Relaxed surfaces of NiIrGe2 (P21)

Miller indices refer to the conventional cell with roughly a = 4.8 Å, b = 4.8 Å, c = 4.8 Å, beta = 90.3°. A slab's termination, or an adsorbate's site, needn't be the most stable one. Unless it was free, the lattice is the bulk crystal's, which may come from another functional.

A (100) slab (12 Ge, 6 Ir and 6 Ni atoms), relaxed in r2SCAN+rVV10:
24
Lattice="4.7927 0 0 0 4.7241 0 0 0 27.3736" pbc="T T F"
Ge 1.527 1.881 7.125
Ni 0.703 4.148 7.497
Ge 3.085 4.165 7.686
Ir 4.039 1.722 8.312
Ge 0.835 0.436 9.644
Ir 1.746 2.866 9.701
Ge 4.062 2.868 10.524
Ni 3.072 0.512 10.661
Ni 0.701 4.278 11.935
Ge 1.652 1.919 12.029
Ge 3.166 4.299 12.821
Ir 4.169 1.821 12.99
Ir 1.773 2.943 14.384
Ge 0.77 0.465 14.552
Ge 4.048 2.846 15.345
Ni 3.098 0.486 15.439
Ni 0.676 4.253 16.712
Ge 1.665 1.897 16.85
Ir 4.143 1.899 17.673
Ge 3.231 4.329 17.73
Ir 1.643 3.042 19.061
Ge 0.688 0.6 19.687
Ni 3.099 0.616 19.877
Ge 3.924 2.883 20.249

A (101) slab (16 Ge, 8 Ir and 8 Ni atoms), relaxed in r2SCAN+rVV10:
32
Lattice="4.7927 0 0 0 6.7297 0 0 0 27.4662" pbc="T T F"
Ge 1.765 0.338 7.236
Ge 0.458 4.343 7.725
Ir 4.202 6.544 7.974
Ni 2.787 4.205 8.602
Ni 0.857 2.276 8.73
Ge 3.249 1.918 9.059
Ir 1.803 6.562 9.732
Ge 4.076 5.756 10.245
Ge 1.59 4.102 10.535
Ir 4.097 3.302 11.028
Ge 0.745 1.307 11.285
Ni 3.118 0.696 12.033
Ni 0.694 5.781 12.248
Ge 3.136 5.202 12.834
Ir 1.716 3.153 12.867
Ge 4.018 2.388 13.506
Ge 1.622 0.686 13.961
Ge 0.74 4.602 14.632
Ir 4.112 6.652 14.599
Ni 3.091 4.023 15.218
Ni 0.721 2.378 15.433
Ge 3.142 1.768 16.182
Ir 1.701 6.502 16.438
Ge 3.987 5.703 16.932
Ge 1.68 4.048 17.221
Ir 4.199 3.242 17.734
Ge 0.853 1.157 18.408
Ni 3.254 0.798 18.736
Ni 0.391 5.599 18.864
Ir 1.806 3.26 19.492
Ge 2.854 5.461 19.741
Ge 4.161 2.736 20.23

A (201) slab (20 Ge, 10 Ir and 10 Ni atoms), relaxed in r2SCAN+rVV10:
40
Lattice="4.7927 0 0 0 10.5884 0 0 0 26.3122" pbc="T T F"
Ge 1.698 1.156 7.456
Ir 4.102 0.765 8.31
Ni 0.759 3.18 8.504
Ge 3.125 3.122 8.717
Ge 0.568 9.304 8.712
Ge 1.532 5.483 9.038
Ni 2.862 9.271 9.648
Ir 1.751 1.138 10.018
Ir 4.115 4.879 10.149
Ni 0.837 7.568 10.245
Ge 3.239 7.205 10.645
Ge 4.054 0.667 10.73
Ge 0.852 3.171 10.927
Ge 1.617 9.756 11.557
Ir 1.776 5.393 11.816
Ni 3.095 2.775 11.852
Ir 4.104 9.142 12.237
Ni 0.652 1.359 12.556
Ge 4.034 4.883 12.656
Ge 0.754 7.296 12.891
Ge 3.151 0.993 13.421
Ge 1.637 3.407 13.657
Ni 3.048 6.931 13.756
Ir 1.708 9.735 14.075
Ir 4.172 2.896 14.496
Ni 0.698 5.515 14.46
Ge 4.013 9.122 14.755
Ge 3.248 5.118 15.386
Ge 1.657 7.623 15.582
Ge 0.843 1.084 15.667
Ni 3.233 0.722 16.068
Ir 1.719 3.411 16.163
Ir 4.148 7.151 16.294
Ni 0.465 9.607 16.664
Ge 3.928 2.806 17.274
Ge 0.728 5.167 17.595
Ge 2.964 9.574 17.6
Ni 3.156 5.109 17.808
Ir 1.705 7.525 18.002
Ge 4.095 7.134 18.856

A (102) slab (20 Ge, 10 Ir and 10 Ni atoms), relaxed in r2SCAN+rVV10:
40
Lattice="4.7927 0 0 0 10.6985 0 0 0 23.3812" pbc="T T F"
Ge 4.296 8.16 7.028
Ge 0.637 3.503 7.09
Ge 1.778 6.404 7.184
Ge 3.097 0.439 7.479
Ir 1.917 8.967 7.47
Ni 0.691 1.192 7.553
Ir 4.205 5.569 7.712
Ni 2.926 2.802 7.781
Ge 0.557 9.976 9.158
Ir 1.789 4.859 9.366
Ge 3.147 7.034 9.541
Ni 0.729 7.547 9.473
Ge 1.598 2.192 9.58
Ge 4.057 3.941 9.649
Ir 4.065 1.315 9.902
Ni 3.004 9.384 9.861
Ge 0.768 5.78 11.35
Ni 0.704 3.383 11.54
Ir 1.638 0.622 11.562
Ge 1.548 8.64 11.558
Ni 3.1 4.913 11.841
Ir 4.034 7.674 11.819
Ge 3.944 10.355 11.823
Ge 3.164 2.517 12.031
Ir 1.669 6.981 13.479
Ni 0.607 9.611 13.52
Ge 1.661 4.356 13.732
Ge 0.751 1.263 13.84
Ge 3.995 6.105 13.802
Ni 3.125 0.749 13.908
Ir 4.186 3.437 14.015
Ge 2.954 9.019 14.223
Ni 0.53 5.494 15.6
Ir 1.809 2.727 15.669
Ni 3.088 7.104 15.828
Ge 0.701 7.858 15.902
Ir 4.313 10.028 15.911
Ge 4.175 1.892 16.197
Ge 3.034 4.793 16.291
Ge 1.9 0.137 16.354

A (100) slab (8 Ge, 4 Ir and 4 Ni atoms), relaxed in RPBE:
16
Lattice="4.9231 0 0 0 4.826 0 0 0 22.7477" pbc="T T F"
Ge 1.585 1.884 7.181
Ni 0.728 4.229 7.536
Ge 3.196 4.246 7.803
Ir 4.173 1.733 8.369
Ge 0.877 0.45 9.731
Ir 1.806 2.928 9.76
Ge 4.17 2.911 10.592
Ni 3.158 0.464 10.748
Ni 0.696 4.409 11.999
Ge 1.709 1.962 12.156
Ir 4.267 1.945 12.987
Ge 3.338 4.423 13.017
Ir 1.711 3.14 14.379
Ge 0.735 0.627 14.945
Ni 3.19 0.644 15.211
Ge 4.047 2.989 15.567

A (100) slab with H added as an adsorbate (16 Ge, 1 H, 8 Ir and 8 Ni atoms), relaxed in RPBE with the first 20 atoms held:
33
Lattice="4.9231 4.826 0 -4.9231 4.826 0 0 0 22.7477" pbc="T T F"
Ge 1.585 1.884 5.931
Ge 1.585 6.71 5.931
Ni -4.195 4.229 6.286
Ni 0.728 4.229 6.286
Ge -1.727 4.246 6.553
Ge 3.196 4.246 6.553
Ir -0.75 1.733 7.119
Ir -0.75 6.559 7.119
Ir 1.806 2.928 8.51
Ge -4.047 5.276 8.481
Ge 0.877 5.276 8.481
Ir 1.806 7.754 8.51
Ge -0.753 2.911 9.342
Ge -0.753 7.737 9.342
Ni -1.766 5.29 9.498
Ni 3.158 5.29 9.498
Ni -4.227 4.409 10.749
Ni 0.696 4.409 10.749
Ge 1.709 1.962 10.906
Ge 1.709 6.788 10.906
Ir -0.642 1.99 11.709
Ir -0.681 6.724 11.709
Ge -1.577 4.374 11.816
Ge 3.355 4.438 11.781
Ir 1.558 8.031 13.139
Ir 1.912 3.012 13.291
Ge 0.643 0.727 13.636
Ge 0.687 5.259 13.708
Ni 3.082 5.69 13.888
Ni -1.731 5.332 14.02
Ge -0.74 7.622 14.344
H 1.16 3.045 14.719
Ge -1.52 3.035 14.804

A (100) slab with H added as an adsorbate (16 Ge, 1 H, 8 Ir and 8 Ni atoms), relaxed in RPBE with the first 20 atoms held:
33
Lattice="4.9231 4.826 0 -4.9231 4.826 0 0 0 22.7477" pbc="T T F"
Ge 1.585 1.884 5.931
Ge 1.585 6.71 5.931
Ni -4.195 4.229 6.286
Ni 0.728 4.229 6.286
Ge -1.727 4.246 6.553
Ge 3.196 4.246 6.553
Ir -0.75 1.733 7.119
Ir -0.75 6.559 7.119
Ir 1.806 2.928 8.51
Ge -4.047 5.276 8.481
Ge 0.877 5.276 8.481
Ir 1.806 7.754 8.51
Ge -0.753 2.911 9.342
Ge -0.753 7.737 9.342
Ni -1.766 5.29 9.498
Ni 3.158 5.29 9.498
Ni -4.227 4.409 10.749
Ni 0.696 4.409 10.749
Ge 1.709 1.962 10.906
Ge 1.709 6.788 10.906
Ir -0.654 6.748 11.726
Ir -0.659 1.951 11.764
Ge -1.578 4.419 11.751
Ge 3.349 4.443 11.798
Ir 1.77 3.113 13.143
Ir 1.681 7.996 13.111
Ge -4.151 5.479 13.701
Ge 0.804 5.452 13.69
Ni -1.695 5.429 13.958
Ni 3.279 5.612 14.067
Ge -0.863 3.049 14.283
Ge -0.831 7.771 14.333
H 3.38 5.578 15.56

A (100) slab (16 Ge, 8 Ir and 8 Ni atoms), relaxed in RPBE with the first 20 atoms held:
32
Lattice="4.9231 4.826 0 -4.9231 4.826 0 0 0 22.7477" pbc="T T F"
Ge 1.585 1.884 5.931
Ge 1.585 6.71 5.931
Ni -4.195 4.229 6.286
Ni 0.728 4.229 6.286
Ge -1.727 4.246 6.553
Ge 3.196 4.246 6.553
Ir -0.75 1.733 7.119
Ir -0.75 6.559 7.119
Ir 1.806 2.928 8.51
Ge -4.047 5.276 8.481
Ge 0.877 5.276 8.481
Ir 1.806 7.754 8.51
Ge -0.753 2.911 9.342
Ge -0.753 7.737 9.342
Ni -1.766 5.29 9.498
Ni 3.158 5.29 9.498
Ni -4.227 4.409 10.749
Ni 0.696 4.409 10.749
Ge 1.709 1.962 10.906
Ge 1.709 6.788 10.906
Ir -0.656 1.948 11.739
Ir -0.655 6.77 11.737
Ge -1.585 4.423 11.768
Ge 3.34 4.425 11.766
Ir 1.718 3.14 13.128
Ir 1.709 7.968 13.129
Ge 0.736 5.448 13.695
Ge -4.187 5.458 13.693
Ni -1.732 5.472 13.963
Ni 3.193 5.474 13.96
Ge -0.885 2.993 14.324
Ge -0.872 7.82 14.313
